Relaxed point defects in TeZr8Ba9O27 (Cm)

Each is one defect in a periodic cell, named by the atoms that it adds and removes. Nearby atoms may have rearranged, and its site needn't be the most stable one. Unless it was free, the lattice is the bulk crystal's, which may come from another functional.

One O vacancy (Ba18O53Te2Zr16, charge +2), loosely relaxed in r2SCAN:
89
Lattice="-0.0285 0 8.4712 8.9294 -8.9343 -0.0223 8.9294 8.9343 -0.0223" pbc="T T T"
Zr 5.949 -5.95 -0.012
Zr 11.918 -5.942 -0.028
O 7.445 -4.481 -0.003
O 10.408 -4.488 -0.009
Zr 2.987 -2.988 -0.007
Zr 14.88 -2.979 -0.036
O 4.444 -1.481 0.004
O 13.412 -1.481 -0.017
Te 0.011 0.004 0.002
O 4.443 1.485 0.004
O 13.413 1.484 -0.017
O 7.445 4.486 -0.002
O 10.409 4.491 -0.01
O 13.392 -4.466 0.065
O 13.391 4.468 0.066
O 6.047 -6.057 2.103
O 11.785 -6.068 2.086
Ba 8.92 -5.835 2.111
Ba 5.963 -2.962 2.111
O 8.923 -2.993 2.096
Ba 11.886 -2.957 2.097
O 2.859 -2.867 2.109
O 14.977 -2.871 2.08
Ba 3.087 0.002 2.117
O 5.929 0.003 2.104
Ba 8.926 0.002 2.097
O 11.916 0.001 2.088
Ba 14.762 0.003 2.101
Ba 5.963 2.966 2.111
O 8.921 2.998 2.096
Ba 11.884 2.961 2.098
Ba 8.922 5.841 2.108
O 4.446 -4.462 4.126
O 13.376 -4.469 4.106
Zr 5.931 -5.947 4.233
Zr 11.902 -5.944 4.212
O 7.429 -4.476 4.203
O 10.394 -4.483 4.196
Zr 2.972 -2.987 4.234
Zr 8.915 -2.964 4.222
Zr 14.862 -2.981 4.21
O 4.433 -1.48 4.211
O 7.422 -1.491 4.219
O 10.406 -1.491 4.212
O 13.39 -1.483 4.186
Zr 5.95 0.002 4.228
Zr 11.88 0.002 4.216
O 4.432 1.484 4.21
O 7.422 1.495 4.22
O 10.406 1.494 4.212
O 13.391 1.486 4.187
Zr 8.914 2.969 4.222
O 7.428 4.48 4.202
O 10.393 4.486 4.196
Te -0.013 0.002 4.285
O 7.448 -7.467 4.388
O 10.36 -7.482 4.375
O 16.376 -1.464 4.373
O 10.363 7.483 4.374
O 8.908 -8.93 6.302
O 5.856 -5.881 6.342
Ba 8.906 -5.915 6.334
O 11.94 -5.896 6.327
O 14.785 -3.051 6.319
O 3.016 -3.04 6.349
Ba 5.936 -2.974 6.341
O 8.908 -2.987 6.331
Ba 11.882 -2.97 6.327
Ba 2.994 0.002 6.345
O 5.921 0.002 6.339
Ba 8.913 0.002 6.332
O 11.897 0.001 6.323
Ba 14.827 0.002 6.32
Ba 5.936 2.978 6.341
O 8.906 2.993 6.332
Ba 11.88 2.973 6.327
Ba 8.906 5.919 6.333
O 7.459 -7.485 8.286
O 1.41 -1.435 8.297
O 1.409 1.436 8.295
O 7.457 7.489 8.278
Zr 8.901 -2.968 8.447
O 10.395 -1.494 8.441
Zr 11.871 0.002 8.44
O 7.406 1.497 8.45
O 10.395 1.497 8.441
Zr 8.901 2.973 8.447
O 7.406 -1.493 8.45
Zr 5.933 0.002 8.454

One O vacancy (Ba18O53Te2Zr16, charge +1, atomic moments summing to 0.8 μB), loosely relaxed in r2SCAN:
89
Lattice="-0.0285 0 8.4712 8.9294 -8.9343 -0.0223 8.9294 8.9343 -0.0223" pbc="T T T"
Zr 5.941 -5.942 -0.005
Zr 11.919 -5.941 -0.026
O 7.437 -4.463 -0.013
O 10.411 -4.475 -0.023
Zr 2.989 -2.99 -0.003
O 4.46 -1.485 -0.008
O 7.441 -1.486 -0.009
O 10.417 -1.488 -0.016
O 13.395 -1.488 -0.028
Zr 11.903 0.002 -0.03
O 4.458 1.488 -0.008
O 7.44 1.491 -0.01
O 10.417 1.492 -0.016
O 13.397 1.49 -0.028
O 7.437 4.467 -0.013
O 10.411 4.479 -0.022
Zr 5.942 5.947 -0.006
O 7.437 -7.431 0.063
O 1.486 -1.478 0.059
O 1.483 1.481 0.053
O 7.435 7.435 0.062
Te 0.014 0.004 0.244
O 5.898 -5.907 2.109
O 11.927 -5.925 2.09
Ba 8.918 -5.825 2.111
O 3.003 -3.011 2.114
Ba 5.958 -2.965 2.113
O 8.923 -2.997 2.099
Ba 11.887 -2.962 2.1
Ba 3.1 0.002 2.12
O 5.926 0.003 2.107
Ba 8.925 0.002 2.097
O 11.92 0.001 2.092
Ba 14.756 0.002 2.1
Ba 5.958 2.968 2.113
O 8.922 3.001 2.1
Ba 11.887 2.967 2.1
Ba 8.918 5.831 2.11
O 5.9 5.912 2.109
Te -0.008 0.004 4.087
O 7.423 -7.435 4.167
Zr 5.93 -5.946 4.23
Zr 11.9 -5.946 4.21
O 7.426 -4.466 4.223
O 10.397 -4.474 4.216
Zr 2.97 -2.984 4.234
Zr 8.915 -2.969 4.228
O 1.467 -1.477 4.166
O 4.444 -1.483 4.229
O 7.426 -1.487 4.212
O 10.403 -1.488 4.205
O 13.381 -1.487 4.208
Zr 5.946 0.002 4.235
Zr 11.887 0.002 4.222
O 1.464 1.48 4.166
O 4.443 1.486 4.229
O 7.425 1.492 4.214
O 10.403 1.492 4.205
O 13.383 1.489 4.209
Zr 8.915 2.974 4.229
O 7.426 4.469 4.223
O 10.397 4.478 4.216
Zr 5.931 5.95 4.229
O 7.422 7.438 4.173
O 4.445 -4.46 4.288
O 4.444 4.463 4.287
O -0.012 0.003 5.972
O 5.964 -5.989 6.347
Ba 8.905 -5.994 6.335
O 11.838 -6 6.328
Ba 5.935 -2.975 6.344
O 8.908 -2.973 6.334
Ba 11.884 -2.971 6.33
O 14.891 -2.945 6.324
Ba 2.92 0.002 6.344
O 5.934 0.002 6.342
Ba 8.912 0.002 6.336
O 11.882 0.002 6.327
Ba 14.911 0.001 6.323
Ba 5.934 2.98 6.344
O 8.909 2.978 6.335
Ba 11.884 2.975 6.33
Ba 8.905 5.999 6.334
O 2.91 -2.932 6.351
O 4.431 -4.461 8.408
O 13.36 -4.471 8.386
Zr 8.9 -2.971 8.447
Zr 8.901 2.976 8.447
Zr 5.93 0.002 8.453

One Ba vacancy (Ba17O54Te2Zr16, charge -2), loosely relaxed in r2SCAN:
89
Lattice="-0.0285 0 8.4712 8.9294 -8.9343 -0.0223 8.9294 8.9343 -0.0223" pbc="T T T"
O 10.365 -4.521 0.002
O 13.34 -4.498 -0.003
O 7.363 -4.341 -0.012
Zr 8.93 -2.973 -0.019
Zr 14.877 -2.967 0.002
O 10.436 -1.496 -0.025
Zr 11.981 -0.001 0.006
Zr 8.929 2.969 -0.018
Zr 14.877 2.964 0.003
O 7.361 4.333 -0.002
O 10.367 4.514 0.004
O 13.339 4.489 0.008
O 0.316 -0.018 1.806
Ba 8.883 -5.975 2.087
O 5.926 -5.815 2.125
Ba 5.95 -2.991 2.103
O 8.924 -2.968 2.096
Ba 11.916 -2.96 2.096
O 2.922 -2.919 2.086
Ba 3.033 -0.002 2.095
O 5.959 -0.004 2.093
Ba 8.966 -0.002 2.089
O 11.811 0.002 2.096
O 2.931 2.924 2.087
Ba 5.95 2.987 2.104
O 8.931 2.955 2.096
Ba 11.92 2.952 2.093
O 5.916 5.814 2.125
Ba 8.883 5.973 2.082
Te 17.803 0.001 4.148
Zr 11.888 -5.955 4.188
O 10.396 -4.476 4.174
O 4.426 -4.43 4.182
O 7.412 -4.429 4.225
Zr 8.924 -2.974 4.21
Zr 14.853 -2.958 4.193
O 4.441 -1.476 4.213
O 7.429 -1.487 4.22
O 10.396 -1.48 4.212
Zr 5.957 -0.002 4.217
Zr 11.952 -0.002 4.189
O 1.463 1.47 4.175
O 4.439 1.471 4.212
O 7.427 1.483 4.218
O 10.398 1.475 4.222
Zr 8.923 2.968 4.21
Zr 14.853 2.957 4.193
O 4.429 4.423 4.196
O 7.415 4.43 4.216
O 10.397 4.47 4.172
Zr 11.89 5.952 4.189
O 10.389 7.456 4.17
O 13.317 -1.56 4.31
O 13.32 1.553 4.311
O 7.43 -7.318 4.463
O 7.425 7.321 4.478
O 0.121 0.013 6.062
O 11.876 -5.955 6.301
Ba 8.888 -5.926 6.33
Ba 5.932 -3.012 6.339
O 8.929 -2.985 6.329
Ba 11.903 -2.959 6.326
Ba 2.984 -0.003 6.283
O 5.928 0 6.326
Ba 8.98 0 6.334
O 11.864 -0.006 6.331
Ba 14.903 -0.001 6.348
Ba 5.933 3.01 6.34
O 8.924 2.989 6.328
Ba 11.905 2.951 6.331
Ba 8.888 5.922 6.334
O 11.889 5.935 6.301
O 5.855 -5.821 6.358
O 5.856 5.818 6.358
O 1.517 -1.431 8.312
O 1.514 1.424 8.334
O 7.52 -7.163 8.425
Zr 2.96 -2.99 8.45
O 4.455 -1.497 8.446
O 7.444 -1.458 8.434
O 13.33 -1.548 8.355
Te 0.063 -0.006 8.426
Zr 5.947 -0.002 8.442
O 4.451 1.488 8.448
O 7.445 1.451 8.436
O 10.407 1.49 8.437
O 13.336 1.539 8.355
O 7.52 7.155 8.421
Zr 2.957 2.986 8.451

One Zr vacancy (Ba18O54Te2Zr15, charge -4), loosely relaxed in r2SCAN:
89
Lattice="-0.0285 0 8.4712 8.9294 -8.9343 -0.0223 8.9294 8.9343 -0.0223" pbc="T T T"
Zr 5.941 -5.932 -0.008
O 7.331 -4.37 0.003
O 10.269 -4.385 -0.011
O 4.539 -1.581 -0.002
O 10.438 -1.472 -0.006
Zr 11.914 -0.01 -0.023
O 4.556 1.349 -0.009
O 7.458 1.506 0.002
O 10.431 1.5 0.012
Zr 8.92 2.977 -0.022
O 13.331 4.427 0.01
Zr 5.968 5.971 -0.005
O 7.359 7.362 0.531
O 0.192 0.172 1.78
Ba 9.196 -5.947 1.876
Ba 11.905 -3.249 1.902
Ba 2.993 0.267 1.9
Ba 5.677 2.98 1.915
Ba 5.942 -2.977 2.124
O 8.863 -2.916 2.105
O 5.999 -0.061 2.107
Ba 8.926 0.007 2.1
O 11.941 0.037 2.102
Ba 14.878 -0.003 2.111
O 8.962 3.025 2.104
Ba 11.89 2.967 2.113
O 14.83 2.967 2.098
Ba 8.916 5.939 2.114
O 11.879 5.915 2.087
O 11.897 -5.954 2.205
O 5.784 5.789 2.18
O 7.4 7.363 4.127
Zr 5.965 -5.934 4.235
O 4.436 -4.454 4.201
O 10.379 -4.45 4.191
O 7.392 -4.424 4.216
Zr 8.925 -2.982 4.206
Zr 2.981 -2.95 4.218
O 4.47 -1.503 4.216
O 7.418 -1.498 4.241
O 10.363 -1.441 4.204
O 13.413 -1.447 4.241
Te 0.032 0.012 4.151
Zr 5.939 0.011 4.21
Zr 11.889 -0.036 4.218
O 7.483 1.435 4.198
O 4.487 1.482 4.207
O 10.425 1.509 4.195
O 13.368 1.508 4.242
Zr 2.979 2.993 4.248
Zr 8.875 2.964 4.22
Zr 5.914 5.928 4.226
O 10.408 7.423 4.193
O 1.486 1.458 4.252
O 16.29 1.522 4.329
O 7.445 4.467 4.268
O 10.397 4.478 4.25
O 13.374 -4.454 4.378
O 8.942 8.845 5.993
O 11.844 -5.995 6.216
Ba 5.934 -2.972 6.32
O 8.89 -2.954 6.315
O 5.956 -0.02 6.318
Ba 8.908 -0.001 6.327
O 11.87 0.043 6.334
Ba 14.858 0.014 6.285
O 8.949 2.953 6.337
Ba 11.879 2.972 6.305
O 14.776 3.056 6.333
Ba 8.914 5.938 6.288
O 11.909 5.928 6.32
Ba 9.131 -5.95 6.431
O 15.008 -2.823 6.355
Ba 2.974 0.22 6.445
Ba 11.861 -3.262 6.525
Ba 5.656 2.964 6.538
O 1.325 1.332 8.234
O 7.405 -7.345 8.446
O 13.466 -4.364 8.393
Zr 8.882 -2.966 8.446
O 7.492 -1.409 8.406
O 13.378 -1.448 8.436
Zr 5.938 -0.018 8.45
O 13.378 1.487 8.424
O 7.455 4.477 8.437
O 10.382 4.48 8.416
Te 8.902 8.917 8.372
Zr 2.961 -2.985 8.46
O 1.513 -1.492 8.462

One Te vacancy (Ba18O54TeZr16, charge -4), loosely relaxed in r2SCAN:
89
Lattice="-0.0285 0 8.4712 8.9294 -8.9343 -0.0223 8.9294 8.9343 -0.0223" pbc="T T T"
O 13.354 -1.504 -0.033
Zr 11.914 0.001 -0.029
O 13.352 1.505 -0.032
O 10.435 4.422 -0.026
O 13.389 -4.469 0.061
O 13.389 4.468 0.054
Ba 8.928 -6.218 1.899
Ba 2.727 -0.001 1.905
Ba 15.166 0.002 1.892
Ba 8.932 6.223 1.9
O 11.886 -5.964 2.098
Ba 5.945 -2.976 2.109
Ba 11.899 -2.98 2.089
O 8.92 -2.939 2.093
O 0.054 0.004 2.113
O 5.982 -0.001 2.098
Ba 8.927 0 2.132
O 11.863 0 2.088
O 8.919 2.939 2.093
Ba 5.94 2.979 2.106
Ba 11.896 2.976 2.09
O 14.865 2.986 2.09
O 5.939 5.952 2.114
O 11.891 5.961 2.097
O 13.351 -4.477 4.135
O 13.35 4.469 4.135
Zr 5.927 -5.94 4.215
O 10.412 -4.456 4.208
O 7.348 -4.381 4.221
Zr 2.967 -2.982 4.219
Zr 8.908 -3.017 4.211
O 4.5 -1.537 4.223
O 7.447 -1.464 4.22
O 10.4 -1.487 4.215
O 13.337 -1.532 4.207
Zr 5.9 -0.002 4.216
Zr 11.938 0 4.206
O 4.486 1.523 4.223
O 7.44 1.471 4.22
O 10.396 1.483 4.214
O 13.344 1.526 4.205
Zr 2.965 2.981 4.219
Zr 8.91 3.019 4.211
O 7.352 4.385 4.222
O 10.413 4.456 4.207
Zr 5.924 5.939 4.216
O 7.398 -7.319 4.294
O 1.546 -1.485 4.282
Te 0.028 0.004 4.25
O 1.53 1.492 4.28
O 7.385 7.323 4.307
O 11.961 -5.877 6.308
Ba 5.938 -2.968 6.324
Ba 11.878 -2.975 6.312
O 8.908 -2.948 6.331
O 0.048 0.009 6.261
O 5.957 0 6.337
Ba 8.914 0.001 6.294
O 11.856 -0.001 6.325
O 8.907 2.948 6.331
Ba 5.933 2.972 6.325
Ba 11.875 2.971 6.311
O 14.758 3.078 6.309
O 5.824 5.851 6.334
O 11.965 5.873 6.308
Ba 8.907 -6.183 6.498
Ba 2.749 0 6.526
Ba 15.118 0.002 6.47
Ba 8.909 6.188 6.496
O 10.498 -7.332 8.399
Zr 5.908 -5.939 8.449
O 7.397 -4.425 8.45
O 10.405 -4.423 8.444
Zr 8.901 -2.982 8.448
O 16.223 -1.604 8.392
O 7.425 -1.474 8.446
O 10.378 -1.477 8.442
O 7.423 1.477 8.446
O 10.375 1.475 8.441
O 16.225 1.602 8.393
Zr 8.902 2.983 8.448
O 7.399 4.427 8.45
Zr 5.906 5.937 8.448
Zr 11.887 5.944 8.432
O 10.498 7.331 8.398
O 4.478 -1.506 8.457
Zr 5.92 0 8.453
O 4.476 1.504 8.457
Zr 2.958 2.99 8.454

One Te vacancy (Ba18O54TeZr16, charge -3, atomic moments summing to 0.9 μB), loosely relaxed in r2SCAN:
89
Lattice="-0.0285 0 8.4712 8.9294 -8.9343 -0.0223 8.9294 8.9343 -0.0223" pbc="T T T"
O 4.464 -4.466 0.049
O 13.357 1.499 -0.034
O 10.427 4.428 -0.027
O 4.463 4.465 0.048
Ba 8.929 -6.166 1.908
Ba 2.763 0.001 1.919
Ba 15.095 -0.001 1.895
Ba 8.925 6.17 1.908
O 5.943 -5.951 2.121
O 2.962 -2.97 2.126
Ba 5.939 -2.986 2.097
O 8.921 -2.958 2.093
Ba 11.907 -2.981 2.083
O 5.963 -0.002 2.099
Ba 8.919 0 2.122
O 11.878 0.002 2.088
O 2.963 2.972 2.127
Ba 5.946 2.983 2.099
O 8.924 2.958 2.093
Ba 11.911 2.986 2.082
O 5.938 5.949 2.122
O 0.009 0.004 2.265
O 7.43 -7.419 4.247
Zr 5.936 -5.955 4.215
O 10.415 -4.463 4.206
O 13.37 -4.473 4.162
O 7.388 -4.436 4.22
Zr 2.966 -2.984 4.22
Zr 8.914 -3.018 4.211
O 4.468 -1.515 4.222
O 7.43 -1.485 4.214
O 10.404 -1.489 4.208
O 13.362 -1.516 4.205
Te 0.005 0.002 4.248
Zr 5.901 0 4.216
Zr 11.939 -0.001 4.205
O 4.461 1.509 4.222
O 7.428 1.487 4.214
O 10.403 1.488 4.207
O 13.362 1.514 4.203
Zr 2.964 2.982 4.22
Zr 8.913 3.019 4.21
O 7.391 4.44 4.221
O 10.417 4.46 4.205
O 13.371 4.47 4.16
Zr 5.939 5.957 4.215
O 7.425 7.422 4.247
O 1.48 -1.471 4.259
O 1.473 1.471 4.259
O 0.003 0.001 6.199
O 5.873 -5.894 6.321
O 3.007 -3.029 6.324
Ba 5.935 -2.976 6.334
O 8.908 -2.961 6.327
Ba 11.883 -2.973 6.315
O 5.944 -0.002 6.332
Ba 8.904 0 6.299
O 11.865 0.003 6.321
O 3.006 3.027 6.324
Ba 5.941 2.972 6.33
O 8.913 2.961 6.326
Ba 11.888 2.978 6.318
O 5.871 5.892 6.323
Ba 8.907 -6.163 6.502
Ba 2.756 0.002 6.521
Ba 15.082 -0.002 6.485
Ba 8.902 6.165 6.501
O 7.305 -7.335 8.441
Zr 5.916 -5.946 8.45
O 7.406 -4.429 8.449
O 10.399 -4.428 8.443
Zr 8.903 -2.975 8.445
O 1.563 -1.594 8.444
O 7.423 -1.478 8.449
O 10.379 -1.477 8.443
O 13.328 -1.5 8.436
Zr 11.88 0.001 8.44
O 7.423 1.479 8.448
O 10.379 1.477 8.443
O 1.561 1.59 8.446
Zr 8.902 2.976 8.445
O 7.405 4.43 8.449
O 7.305 7.337 8.443
Zr 2.954 -2.985 8.454
O 4.472 -1.496 8.457
Zr 5.928 0 8.45
O 4.472 1.497 8.458
Zr 2.951 2.981 8.454
Zr 5.918 5.948 8.45

One interstitial O atom (Ba18O55Te2Zr16, charge -2), loosely relaxed in r2SCAN:
91
Lattice="-0.0285 0 8.4712 8.9294 -8.9343 -0.0223 8.9294 8.9343 -0.0223" pbc="T T T"
O 10.538 -7.29 0.036
O 7.493 -7.207 -0.002
Zr 11.946 -5.887 -0.028
O 4.459 -4.443 0.006
O 10.44 -4.379 -0.027
O 13.443 -4.384 -0.02
Zr 8.913 -2.954 -0.022
Zr 14.979 -2.852 -0.034
O 13.126 -1.637 -0.005
O 7.407 -1.49 0.006
O 10.289 -1.381 -0.023
Zr 11.885 -0.007 -0.027
O 7.512 1.396 -0.016
O 13.353 1.512 -0.02
Zr 8.89 2.992 -0.021
Zr 14.869 2.989 -0.035
O 7.259 4.234 0.01
O 10.41 4.459 -0.022
O 17.551 -0.299 1.762
Ba 8.949 -6.012 1.98
Ba 2.879 0.048 1.985
O 5.906 -5.915 2.122
O 11.979 -5.848 2.105
Ba 5.935 -2.954 2.067
O 8.91 -2.975 2.1
Ba 11.921 -2.964 2.057
O 14.939 -2.883 2.1
O 5.915 0.023 2.106
Ba 8.892 0.001 2.077
O 11.856 0.045 2.101
Ba 5.931 3.033 2.073
O 8.938 2.97 2.106
Ba 11.894 2.998 2.06
O 11.904 5.946 2.101
Ba 14.747 0.111 2.199
Ba 8.998 5.857 2.211
Te 17.828 0.01 4.134
O 10.467 -7.353 4.19
Zr 5.927 -5.883 4.221
Zr 11.909 -5.908 4.202
O 7.429 -4.454 4.231
O 4.499 -4.389 4.218
O 10.426 -4.416 4.222
O 13.42 -4.396 4.216
Zr 3.009 -2.96 4.223
Zr 8.914 -2.984 4.217
Zr 14.876 -2.944 4.207
O 4.435 -1.456 4.231
O 7.415 -1.47 4.201
O 10.393 -1.475 4.21
O 13.396 -1.425 4.198
Zr 5.902 0.031 4.222
Zr 11.83 0.013 4.206
O 4.467 1.54 4.238
O 7.411 1.51 4.214
O 10.342 1.456 4.239
O 16.276 1.514 4.234
O 13.284 1.583 4.2
Zr 8.9 2.944 4.213
O 10.468 4.401 4.208
O 7.462 4.512 4.21
O 10.4 7.397 4.231
O 16.368 -1.449 4.311
O 9.005 -8.831 6.007
Ba 14.733 0.132 6.165
Ba 9.012 5.859 6.174
O 11.941 -5.87 6.319
O 8.885 -2.947 6.332
O 14.882 -2.923 6.327
O 5.93 0.011 6.338
O 11.881 0.021 6.318
O 8.896 3.002 6.323
O 14.793 3.025 6.31
O 11.9 5.92 6.311
Ba 8.938 -6.03 6.425
Ba 5.92 -2.951 6.378
Ba 11.905 -2.968 6.364
Ba 8.874 0 6.356
Ba 2.861 0.058 6.437
Ba 5.914 3.031 6.38
Ba 11.873 2.993 6.351
O 15.422 -0.733 8.413
Te 17.393 -0.412 8.377
O 10.383 1.518 8.422
O 8.144 6.554 8.416
O 7.366 -4.389 8.45
Zr 2.93 -2.96 8.46
O 4.478 -1.499 8.457
O 1.662 -1.407 8.465
Zr 5.915 0.014 8.455
O 4.492 1.543 8.457

One interstitial Ba atom (Ba19O54Te2Zr16, charge +2), loosely relaxed in r2SCAN:
91
Lattice="-0.0285 0 8.4712 8.9294 -8.9343 -0.0223 8.9294 8.9343 -0.0223" pbc="T T T"
O 10.491 -1.492 0.043
O 13.462 -1.458 -0.004
Zr 11.936 0.005 -0.029
O 4.578 1.546 -0.007
O 7.485 1.478 0.032
Zr 3.005 2.993 0.009
Zr 14.844 3.001 0.017
Zr 11.921 5.915 0.015
O 7.323 -4.28 0.111
Zr 8.968 -2.869 0.079
O 7.511 -1.41 0.1
Zr 6.022 0.029 0.05
O 13.327 4.485 0.069
Te 8.899 8.689 0.073
O 1.716 1.435 0.224
O 10.296 7.342 0.22
O 7.463 7.408 0.197
O 17.722 0.109 1.878
Ba 14.763 -0.007 2.039
Ba 8.896 5.683 2.049
Ba 8.956 -5.999 2.129
O 12.052 -5.722 2.08
O 2.999 -2.969 2.12
Ba 5.951 -2.952 2.127
O 9.048 -2.973 2.114
Ba 11.95 -2.94 2.093
Ba 3.05 0.001 2.111
O 5.913 -0.011 2.111
Ba 9.009 0.049 2.121
O 11.955 0.053 2.095
O 8.978 2.948 2.098
Ba 11.893 2.946 2.105
O 14.913 2.9 2.114
Ba 5.971 2.978 2.103
O 5.821 5.76 2.069
O 7.404 7.33 3.658
O 10.232 7.282 3.939
O 1.831 1.397 3.995
O 7.503 -1.406 4.125
Te 8.79 8.528 4.071
O 7.305 -4.256 4.171
Zr 8.952 -2.887 4.162
O 10.49 -1.504 4.173
O 13.468 -1.448 4.165
Zr 6.013 0.037 4.176
Zr 11.938 0.002 4.221
O 7.499 1.463 4.175
O 10.45 1.477 4.223
O 13.417 1.499 4.249
O 4.625 1.588 4.234
Zr 8.945 2.936 4.228
Zr 3.017 2.995 4.2
Zr 14.844 2.999 4.207
O 7.442 4.436 4.235
O 10.426 4.433 4.245
O 13.32 4.499 4.165
Zr 5.905 5.893 4.229
Zr 11.901 5.907 4.184
O 10.32 -4.533 4.34
O 4.433 -1.452 4.277
O 13.371 -4.398 4.358
O 7.464 -7.136 4.645
O 8.547 8.158 5.944
Ba 9.712 -7.476 6.244
Ba 11.852 -2.983 6.33
Ba 5.811 -2.848 6.347
O 8.89 -2.706 6.346
O 6.011 -0.02 6.348
Ba 8.938 0.008 6.332
O 11.922 -0.036 6.334
Ba 14.837 0.042 6.348
O 2.997 2.817 6.346
O 8.91 2.899 6.337
Ba 5.936 2.965 6.346
Ba 11.901 2.959 6.334
O 6.068 6.078 6.314
O 5.721 -5.665 6.386
Ba 8.246 -5.088 6.4
O 2.915 -2.875 6.355
Ba 3.433 -0.135 6.355
Ba 8.931 5.683 6.371
O 7.412 -7.263 8.229
O 13.361 -4.417 8.246
O 10.323 -4.498 8.342
O 4.44 -1.474 8.421
O 10.42 1.474 8.438
O 13.379 1.508 8.433
Zr 8.928 2.921 8.447
O 7.427 4.438 8.426
O 10.404 4.444 8.427
Zr 5.894 5.901 8.45

One interstitial Zr atom (Ba18O54Te2Zr17, charge +4), loosely relaxed in r2SCAN:
91
Lattice="-0.0285 0 8.4712 8.9294 -8.9343 -0.0223 8.9294 8.9343 -0.0223" pbc="T T T"
O 4.451 -1.485 0.023
O 7.513 -1.546 0.047
O 13.452 -1.453 -0.004
Zr 11.86 -0.054 -0.03
Zr 6.018 -0.033 0.035
O 13.243 1.493 -0.002
O 16.168 1.532 -0.012
O 10.408 4.437 0.016
O 7.45 4.46 -0.01
Zr 11.867 5.922 0.014
Zr 5.986 5.975 -0.016
O 7.32 -4.467 0.09
O 13.408 -4.354 0.128
Zr 3.2 3.02 0.136
Zr 14.659 2.954 0.071
O 13.289 4.499 0.124
O 4.594 1.537 0.218
O 8.926 8.81 1.805
Ba 8.751 -6.002 2.101
O 11.615 -5.843 2.062
O 9.137 -3.272 2.106
Ba 5.917 -2.984 2.113
O 2.812 -2.804 2.134
Ba 11.957 -2.839 2.086
Ba 3.038 -0.053 2.122
O 6.062 -0.109 2.106
Ba 8.951 -0.059 2.106
O 11.828 -0.076 2.098
Ba 14.806 0.022 2.081
O 8.926 2.934 2.103
Ba 11.781 2.914 2.108
Ba 6.199 2.994 2.072
O 14.698 2.952 2.099
Ba 8.935 5.883 2.092
O 6.155 6.143 2.117
O 4.714 1.622 3.94
O 13.406 -4.282 4.033
Zr 3.295 3.028 4.002
Zr 14.654 2.969 4.133
O 13.284 4.534 4.087
O 7.31 -4.47 4.156
Zr 8.899 -3.064 4.243
O 10.471 -1.687 4.24
O 7.501 -1.549 4.152
O 4.415 -1.437 4.215
O 13.477 -1.41 4.186
Zr 6.02 -0.033 4.189
Zr 11.853 -0.049 4.226
O 10.361 1.416 4.231
O 13.225 1.515 4.203
O 16.137 1.52 4.188
Zr 8.939 2.934 4.228
O 7.448 4.487 4.219
O 10.386 4.468 4.193
Zr 11.846 5.945 4.202
Zr 6 6.014 4.233
Te 8.911 -8.898 4.253
O 7.487 1.443 4.256
O 10.289 7.482 4.449
O 16.475 -1.323 4.485
O 2.073 1.434 4.519
O 10.317 -4.88 4.743
O 9.046 -8.202 6.03
Zr 10.51 -6.524 6.198
O 8.715 -3.003 6.337
Ba 11.909 -2.999 6.332
Ba 8.906 -0.075 6.343
O 11.864 -0.083 6.332
O 5.933 -0.041 6.341
Ba 14.74 0.034 6.328
Ba 6.113 2.943 6.341
Ba 11.8 2.944 6.332
O 3.468 2.97 6.305
O 8.934 2.993 6.338
O 14.504 3.093 6.337
Ba 8.922 5.821 6.332
O 5.91 5.928 6.34
O 11.911 5.915 6.343
Ba 7.964 -5.659 6.389
Ba 5.83 -2.901 6.353
Ba 3.187 -0.311 6.383
O 10.34 -4.794 7.899
O 1.852 1.502 8.016
O 10.289 7.394 8.329
O 7.473 7.469 8.271
Zr 8.897 -3.058 8.443
O 10.44 -1.669 8.437
O 10.327 1.397 8.439
O 7.433 1.461 8.437
Zr 8.926 2.932 8.446
Te 8.86 8.821 8.4
